Relaxed structures from a DFT study of As on Si's site at the 30° Shockley partial in Si (Fd-3m)

They can include metastable forms and reference structures, such as a clean host or a free molecule. Learned potentials proposed many of the starting structures, and made any amorphous part.

The defect in the dipole's cell (AsSi575, charge -1), relaxed in r2SCAN:
576
Lattice="20.5541 -18.8822 0.9265 19.5229 18.8822 -0.7957 0 0 15.3992" pbc="T T T"
Si 11.989 9.028 -0.317
Si 27.564 9.821 -0.268
Si 16.494 5.889 -0.154
Si 25.372 6.677 -0.188
Si 25.356 9.024 -0.189
Si 14.228 9.811 -0.205
Si 14.254 12.179 -0.183
Si 16.548 3.533 -0.086
Si 23.221 3.536 -0.079
Si 23.163 5.887 -0.133
Si 18.719 6.67 -0.129
Si 18.701 9.026 -0.143
Si 20.924 9.809 -0.14
Si 20.935 12.165 -0.109
Si 23.155 12.949 -0.134
Si 16.497 12.954 -0.119
Si 23.193 15.305 -0.065
Si 21.014 2.742 -0.049
Si 16.557 15.313 -0.045
Si 18.799 16.107 -0.019
Si 12.384 -0.413 0.148
Si 18.917 -0.397 0.085
Si 14.555 0.388 0.075
Si 21.121 0.389 0.062
Si 19.055 -2.75 0.188
Si 12.428 -2.78 0.273
Si 25.761 -2.744 0.259
Si 28.088 -6.66 0.408
Si 10.29 -6.035 0.437
Si 10.288 -3.726 0.44
Si 30.323 -3.444 0.446
Si 30.323 -5.836 0.509
Si 8.05 -6.728 0.557
Si 5.878 -2.775 0.673
Si 32.593 -2.716 0.826
Si 5.954 -0.394 0.852
Si 3.789 0.408 0.942
Si 39.551 -0.408 1.066
Si 37.361 0.398 1.116
Si 4.067 2.763 1.166
Si 6.336 3.528 1.248
Si 32.826 -0.373 1.275
Si 6.38 5.893 1.325
Si 33.132 3.616 1.43
Si 33.139 5.954 1.468
Si 8.629 6.648 1.522
Si 30.933 2.839 1.599
Si 28.687 6.716 1.587
Si 28.689 9.059 1.633
Si 10.875 9.84 1.582
Si 9.189 -0.625 1.722
Si 10.951 2.693 1.683
Si 13.133 5.878 1.681
Si 26.49 5.907 1.73
Si 15.352 9.032 1.733
Si 24.247 9.802 1.745
Si 24.339 2.745 1.848
Si 13.175 3.516 1.764
Si 26.535 3.558 1.764
Si 19.835 5.883 1.805
Si 15.363 6.669 1.756
Si 22.051 6.668 1.793
Si 22.031 9.02 1.782
Si 17.584 9.811 1.779
Si 17.603 12.17 1.809
Si 24.251 12.15 1.773
Si 19.833 12.954 1.826
Si 28.821 -0.384 1.93
Si 24.476 0.394 1.936
Si 17.676 2.744 1.861
Si 19.892 3.529 1.864
Si 19.885 15.311 1.899
Si 22.111 16.107 1.884
Si 15.601 -0.401 2.047
Si 22.271 -0.399 1.979
Si 11.25 0.367 2.045
Si 17.805 0.392 2.008
Si 17.968 -16.115 2.091
Si 20.193 -15.318 2.078
Si 20.184 -3.535 2.121
Si 15.732 -2.754 2.137
Si 22.402 -2.751 2.126
Si 20.244 -12.962 2.153
Si 15.831 -12.155 2.202
Si 22.474 -12.178 2.172
Si 15.827 -9.806 2.23
Si 22.492 -9.818 2.203
Si 18.044 -9.025 2.197
Si 18.022 -6.672 2.187
Si 24.713 -6.678 2.231
Si 13.576 -5.906 2.247
Si 20.24 -5.889 2.179
Si 13.533 -3.553 2.199
Si 26.901 -3.527 2.225
Si 11.389 -9.063 2.345
Si 24.725 -9.04 2.252
Si 26.944 -5.889 2.308
Si 9.172 -2.885 2.332
Si 29.126 -2.708 2.308
Si 30.885 0.596 2.261
Si 29.201 -9.853 2.406
Si 11.378 -6.724 2.373
Si 31.447 -6.66 2.466
Si 6.941 -5.957 2.5
Si 6.963 -3.618 2.549
Si 33.695 -5.904 2.659
Si 33.741 -3.538 2.734
Si 7.258 0.363 2.702
Si 36.01 -2.773 2.814
Si 2.717 -0.407 2.861
Si 0.527 0.399 2.911
Si 36.291 -0.419 3.035
Si 34.126 0.383 3.127
Si 7.481 2.704 3.156
Si 34.209 2.762 3.303
Si 32.046 6.718 3.419
Si 9.752 3.432 3.54
As 29.778 3.719 3.53
Si 9.754 5.823 3.48
Si 29.789 6.085 3.537
Si 11.989 9.029 3.534
Si 11.988 6.649 3.58
Si 14.227 9.815 3.647
Si 27.576 9.811 3.582
Si 14.316 2.735 3.73
Si 27.575 2.751 3.71
Si 16.489 5.885 3.696
Si 23.169 5.886 3.715
Si 18.714 6.668 3.722
Si 25.379 6.68 3.664
Si 18.7 9.025 3.706
Si 25.361 9.029 3.66
Si 20.924 9.809 3.71
Si 14.248 12.185 3.672
Si 20.941 12.166 3.739
Si 16.491 12.955 3.737
Si 23.164 12.951 3.714
Si 27.702 0.39 3.836
Si 21.019 2.743 3.797
Si 16.541 3.527 3.766
Si 23.225 3.534 3.769
Si 16.545 15.315 3.815
Si 23.214 15.309 3.78
Si 18.785 16.107 3.838
Si 18.956 -0.396 3.924
Si 25.519 -0.392 3.909
Si 21.16 0.391 3.901
Si 21.278 -16.115 3.996
Si 16.892 -15.311 4.04
Si 23.521 -15.322 4.024
Si 19.062 -2.749 4.036
Si 14.445 0.386 3.955
Si 16.923 -12.956 4.11
Si 23.58 -12.963 4.1
Si 19.143 -12.17 4.087
Si 19.152 -9.813 4.118
Si 21.376 -9.032 4.125
Si 21.358 -6.674 4.112
Si 16.909 -5.893 4.113
Si 23.584 -5.895 4.141
Si 16.854 -3.54 4.061
Si 23.531 -3.537 4.073
Si 12.421 -2.776 4.13
Si 25.753 -2.742 4.116
Si 12.232 -0.43 4.053
Si 25.822 -12.189 4.167
Si 12.507 -9.828 4.243
Si 25.848 -9.821 4.19
Si 14.718 -9.03 4.165
Si 14.697 -6.681 4.161
Si 28.087 -9.04 4.305
Si 28.092 -6.661 4.258
Si 10.246 -5.914 4.295
Si 10.229 -3.553 4.304
Si 30.34 -3.456 4.291
Si 8.046 -6.724 4.407
Si 30.33 -5.844 4.356
Si 5.918 -2.794 4.516
Si 6.133 -0.431 4.64
Si 32.624 -2.735 4.656
Si 3.925 0.391 4.747
Si 30.925 0.588 4.713
Si 32.99 -0.403 5.025
Si 39.492 -0.407 4.956
Si 37.299 0.397 5.02
Si 4.086 2.755 5.005
Si 6.35 3.518 5.082
Si 33.14 3.622 5.239
Si 6.389 5.886 5.166
Si 33.144 5.958 5.329
Si 30.954 2.832 5.397
Si 8.634 6.646 5.368
Si 10.875 9.84 5.434
Si 10.924 2.678 5.548
Si 13.124 5.868 5.534
Si 28.683 6.719 5.515
Si 28.688 9.06 5.499
Si 13.159 3.501 5.619
Si 26.483 5.907 5.588
Si 15.357 6.662 5.606
Si 22.052 6.667 5.641
Si 15.35 9.025 5.581
Si 22.03 9.018 5.631
Si 17.584 9.806 5.628
Si 24.245 9.799 5.596
Si 24.247 12.147 5.627
Si 28.976 -0.366 5.697
Si 17.68 2.745 5.707
Si 24.328 2.744 5.702
Si 19.895 3.53 5.711
Si 26.523 3.558 5.652
Si 19.836 5.883 5.652
Si 17.607 12.165 5.656
Si 19.837 12.953 5.673
Si 19.892 15.31 5.742
Si 22.121 16.107 5.724
Si 17.829 0.394 5.829
Si 24.443 0.394 5.834
Si 20.185 -15.318 5.936
Si 15.634 -0.402 5.853
Si 22.247 -0.402 5.856
Si 17.957 -16.116 5.953
Si 20.24 -12.96 6.006
Si 15.833 -12.152 6.049
Si 22.47 -12.174 6.025
Si 18.044 -9.024 6.048
Si 18.02 -6.672 6.041
Si 20.238 -5.89 6.031
Si 13.54 -3.557 6.048
Si 20.181 -3.536 5.973
Si 15.737 -2.755 5.978
Si 22.397 -2.753 5.98
Si 11.096 0.348 5.994
Si 15.827 -9.804 6.082
Si 22.492 -9.814 6.054
Si 24.726 -9.034 6.103
Si 24.72 -6.671 6.08
Si 13.581 -5.909 6.09
Si 26.918 -3.514 6.071
Si 29.155 -2.696 6.142
Si 11.389 -9.066 6.174
Si 11.382 -6.729 6.174
Si 26.954 -5.881 6.156
Si 29.202 -9.854 6.255
Si 31.442 -6.66 6.321
Si 9.146 -2.873 6.31
Si 6.935 -5.96 6.355
Si 6.945 -3.623 6.428
Si 33.687 -5.898 6.518
Si 33.727 -3.529 6.601
Si 35.99 -2.765 6.674
Si 2.778 -0.405 6.658
Si 0.585 0.399 6.721
Si 7.094 0.392 6.655
Si 36.152 -0.401 6.931
Si 9.146 -0.62 6.966
Si 33.944 0.42 7.042
Si 7.452 2.722 7.027
Si 34.151 2.782 7.162
Si 9.747 5.829 7.334
Si 32.031 6.721 7.273
Si 9.736 3.441 7.397
Si 29.831 3.551 7.377
Si 29.833 5.91 7.387
Si 11.984 6.649 7.431
Si 11.989 9.027 7.384
Si 27.563 9.82 7.433
Si 16.494 5.889 7.546
Si 25.371 6.675 7.522
Si 25.356 9.022 7.511
Si 14.228 9.811 7.495
Si 14.254 12.179 7.516
Si 27.837 0.417 7.634
Si 14.33 2.735 7.575
Si 21.011 2.741 7.648
Si 27.646 2.761 7.556
Si 16.548 3.533 7.614
Si 23.218 3.534 7.623
Si 23.162 5.885 7.568
Si 18.718 6.669 7.572
Si 18.7 9.025 7.557
Si 20.924 9.808 7.561
Si 20.935 12.164 7.591
Si 23.155 12.95 7.566
Si 16.496 12.953 7.581
Si 23.193 15.305 7.634
Si 25.626 -0.398 7.731
Si 16.556 15.313 7.656
Si 18.799 16.107 7.681
Si 21.291 -16.115 7.84
Si 12.383 -0.413 7.847
Si 18.916 -0.398 7.784
Si 14.555 0.389 7.775
Si 21.12 0.388 7.762
Si 16.858 -15.315 7.892
Si 23.532 -15.324 7.865
Si 23.585 -12.965 7.944
Si 19.135 -12.173 7.939
Si 16.847 -3.538 7.913
Si 23.535 -3.536 7.921
Si 19.055 -2.75 7.887
Si 16.912 -12.958 7.964
Si 25.828 -12.195 8.012
Si 19.15 -9.816 7.969
Si 25.849 -9.826 8.038
Si 14.712 -9.032 8.017
Si 21.375 -9.032 7.976
Si 14.688 -6.682 8.014
Si 21.361 -6.675 7.961
Si 16.9 -5.891 7.964
Si 23.587 -5.894 7.99
Si 12.428 -2.78 7.972
Si 25.761 -2.746 7.96
Si 12.496 -9.815 8.096
Si 28.088 -6.663 8.109
Si 10.29 -6.035 8.137
Si 10.288 -3.726 8.14
Si 30.325 -3.448 8.149
Si 28.087 -9.042 8.154
Si 30.322 -5.839 8.209
Si 8.05 -6.729 8.254
Si 5.878 -2.775 8.373
Si 32.595 -2.718 8.526
Si 5.954 -0.394 8.552
Si 3.789 0.408 8.642
Si 39.55 -0.407 8.766
Si 37.359 0.398 8.817
Si 4.067 2.763 8.865
Si 6.336 3.528 8.948
Si 32.817 -0.377 8.979
Si 6.38 5.893 9.025
Si 33.111 3.611 9.129
Si 33.136 5.949 9.178
Si 8.629 6.647 9.222
Si 30.905 2.871 9.344
Si 28.693 6.717 9.306
Si 28.688 9.056 9.329
Si 10.875 9.839 9.283
Si 9.189 -0.625 9.422
Si 10.952 2.693 9.382
Si 13.133 5.878 9.381
Si 26.497 5.899 9.431
Si 15.352 9.032 9.433
Si 24.247 9.801 9.446
Si 24.339 2.745 9.546
Si 13.175 3.516 9.464
Si 26.536 3.547 9.484
Si 19.835 5.882 9.505
Si 15.363 6.669 9.456
Si 22.051 6.667 9.494
Si 22.031 9.019 9.482
Si 17.584 9.811 9.479
Si 24.252 12.149 9.472
Si 17.603 12.17 9.509
Si 19.833 12.954 9.525
Si 28.824 -0.381 9.639
Si 24.472 0.392 9.638
Si 17.675 2.744 9.561
Si 19.892 3.528 9.564
Si 19.885 15.311 9.599
Si 22.111 16.107 9.583
Si 15.601 -0.401 9.747
Si 22.269 -0.401 9.678
Si 11.25 0.367 9.745
Si 17.805 0.392 9.707
Si 17.96 -16.115 9.79
Si 20.188 -15.319 9.776
Si 20.183 -3.536 9.821
Si 15.732 -2.754 9.836
Si 22.4 -2.752 9.826
Si 20.243 -12.962 9.852
Si 15.825 -12.155 9.903
Si 22.473 -12.179 9.872
Si 15.827 -9.807 9.931
Si 22.491 -9.819 9.903
Si 18.043 -9.025 9.896
Si 18.022 -6.673 9.886
Si 24.713 -6.68 9.93
Si 13.575 -5.906 9.947
Si 20.239 -5.89 9.878
Si 13.534 -3.553 9.899
Si 26.901 -3.529 9.924
Si 11.387 -9.063 10.048
Si 24.724 -9.042 9.952
Si 26.943 -5.891 10.008
Si 9.172 -2.885 10.031
Si 29.124 -2.706 10.006
Si 30.885 0.611 9.955
Si 29.201 -9.854 10.106
Si 11.378 -6.725 10.073
Si 31.447 -6.662 10.166
Si 6.942 -5.959 10.199
Si 6.963 -3.62 10.248
Si 33.695 -5.905 10.359
Si 33.741 -3.541 10.434
Si 7.258 0.363 10.401
Si 36.009 -2.773 10.514
Si 2.717 -0.406 10.56
Si 0.526 0.399 10.611
Si 36.287 -0.418 10.735
Si 34.123 0.384 10.826
Si 7.481 2.704 10.856
Si 34.198 2.764 11.003
Si 32.027 6.719 11.119
Si 9.752 3.432 11.24
Si 29.782 3.715 11.236
Si 9.754 5.823 11.18
Si 29.787 6.024 11.238
Si 11.989 9.028 11.234
Si 11.988 6.648 11.28
Si 14.226 9.815 11.348
Si 27.578 9.81 11.281
Si 14.317 2.734 11.43
Si 27.643 2.768 11.407
Si 16.489 5.885 11.396
Si 23.173 5.885 11.415
Si 18.714 6.667 11.422
Si 25.383 6.678 11.363
Si 18.7 9.024 11.406
Si 25.363 9.027 11.359
Si 20.924 9.809 11.41
Si 14.248 12.185 11.372
Si 20.941 12.166 11.438
Si 16.491 12.955 11.437
Si 23.164 12.951 11.413
Si 27.689 0.403 11.534
Si 21.02 2.743 11.497
Si 16.541 3.527 11.466
Si 23.226 3.532 11.469
Si 16.545 15.315 11.514
Si 23.214 15.309 11.479
Si 18.785 16.107 11.538
Si 18.956 -0.396 11.623
Si 25.519 -0.4 11.609
Si 21.159 0.391 11.601
Si 21.275 -16.115 11.695
Si 16.882 -15.312 11.741
Si 23.519 -15.322 11.723
Si 19.063 -2.749 11.735
Si 14.445 0.386 11.655
Si 16.921 -12.956 11.81
Si 23.579 -12.963 11.8
Si 19.141 -12.171 11.786
Si 19.151 -9.815 11.818
Si 21.375 -9.033 11.825
Si 21.356 -6.677 11.811
Si 16.909 -5.891 11.812
Si 23.582 -5.898 11.84
Si 16.855 -3.539 11.76
Si 23.528 -3.542 11.773
Si 12.421 -2.775 11.83
Si 25.747 -2.745 11.812
Si 12.232 -0.43 11.753
Si 25.822 -12.189 11.867
Si 12.511 -9.832 11.943
Si 25.847 -9.822 11.89
Si 14.717 -9.028 11.866
Si 14.699 -6.679 11.86
Si 28.087 -9.041 12.005
Si 28.092 -6.662 11.957
Si 10.246 -5.914 11.994
Si 10.23 -3.553 12.004
Si 30.339 -3.455 11.99
Si 8.047 -6.726 12.107
Si 30.329 -5.842 12.054
Si 5.919 -2.795 12.215
Si 6.134 -0.433 12.34
Si 32.624 -2.735 12.354
Si 3.926 0.39 12.446
Si 30.929 0.606 12.412
Si 32.981 -0.405 12.721
Si 39.492 -0.407 12.655
Si 37.299 0.397 12.718
Si 4.086 2.755 12.704
Si 6.349 3.518 12.781
Si 33.131 3.617 12.947
Si 6.389 5.886 12.866
Si 33.144 5.953 13.018
Si 30.934 2.86 13.064
Si 8.634 6.646 13.067
Si 10.874 9.841 13.133
Si 10.924 2.678 13.248
Si 13.124 5.868 13.234
Si 28.689 6.723 13.197
Si 28.688 9.06 13.202
Si 13.159 3.501 13.318
Si 26.53 3.552 13.328
Si 26.492 5.903 13.286
Si 15.357 6.662 13.306
Si 22.054 6.667 13.338
Si 15.35 9.025 13.281
Si 22.031 9.019 13.33
Si 17.584 9.806 13.328
Si 24.247 9.8 13.294
Si 24.247 12.147 13.327
Si 28.977 -0.36 13.384
Si 17.682 2.746 13.407
Si 24.335 2.747 13.403
Si 19.897 3.53 13.411
Si 19.838 5.883 13.352
Si 17.607 12.165 13.355
Si 19.837 12.953 13.372
Si 19.893 15.31 13.441
Si 22.122 16.107 13.423
Si 17.829 0.394 13.529
Si 24.442 0.394 13.53
Si 20.184 -15.318 13.635
Si 15.634 -0.402 13.553
Si 22.247 -0.401 13.556
Si 17.955 -16.116 13.65
Si 20.24 -12.96 13.705
Si 15.83 -12.152 13.748
Si 22.47 -12.174 13.724
Si 18.045 -9.024 13.748
Si 18.02 -6.672 13.74
Si 20.238 -5.89 13.731
Si 13.54 -3.556 13.747
Si 20.181 -3.536 13.673
Si 15.738 -2.755 13.678
Si 22.396 -2.753 13.679
Si 11.096 0.348 13.694
Si 15.828 -9.804 13.78
Si 22.492 -9.814 13.753
Si 24.726 -9.035 13.803
Si 24.719 -6.671 13.78
Si 13.581 -5.908 13.789
Si 26.917 -3.512 13.768
Si 29.152 -2.689 13.838
Si 11.388 -9.066 13.871
Si 11.383 -6.729 13.874
Si 26.953 -5.879 13.854
Si 29.202 -9.854 13.955
Si 31.442 -6.658 14.02
Si 9.146 -2.873 14.01
Si 6.936 -5.962 14.055
Si 6.946 -3.624 14.128
Si 33.687 -5.897 14.218
Si 33.727 -3.528 14.299
Si 35.99 -2.765 14.374
Si 2.778 -0.405 14.357
Si 0.585 0.399 14.421
Si 7.094 0.392 14.355
Si 36.153 -0.401 14.63
Si 9.146 -0.621 14.666
Si 33.945 0.422 14.733
Si 7.451 2.722 14.726
Si 34.161 2.783 14.854
Si 9.746 5.829 15.034
Si 32.032 6.722 14.962
Si 9.736 3.441 15.096
Si 29.832 3.553 15.06
Si 29.833 5.912 15.075
Si 11.984 6.649 15.131
Si 27.647 2.763 15.242
Si 27.84 0.42 15.323
Si 14.33 2.735 15.275
Si 25.628 -0.396 15.427
Si 21.292 -16.115 15.538
Si 16.865 -15.314 15.595
Si 23.533 -15.324 15.564
Si 23.585 -12.965 15.643
Si 19.137 -12.172 15.638
Si 16.847 -3.537 15.612
Si 23.536 -3.535 15.62
Si 16.914 -12.957 15.66
Si 25.828 -12.195 15.711
Si 19.151 -9.815 15.668
Si 25.849 -9.825 15.737
Si 14.712 -9.031 15.715
Si 21.376 -9.031 15.675
Si 14.689 -6.682 15.713
Si 21.361 -6.674 15.661
Si 16.9 -5.891 15.664
Si 23.588 -5.893 15.689
Si 12.497 -9.814 15.791
Si 28.087 -9.041 15.853
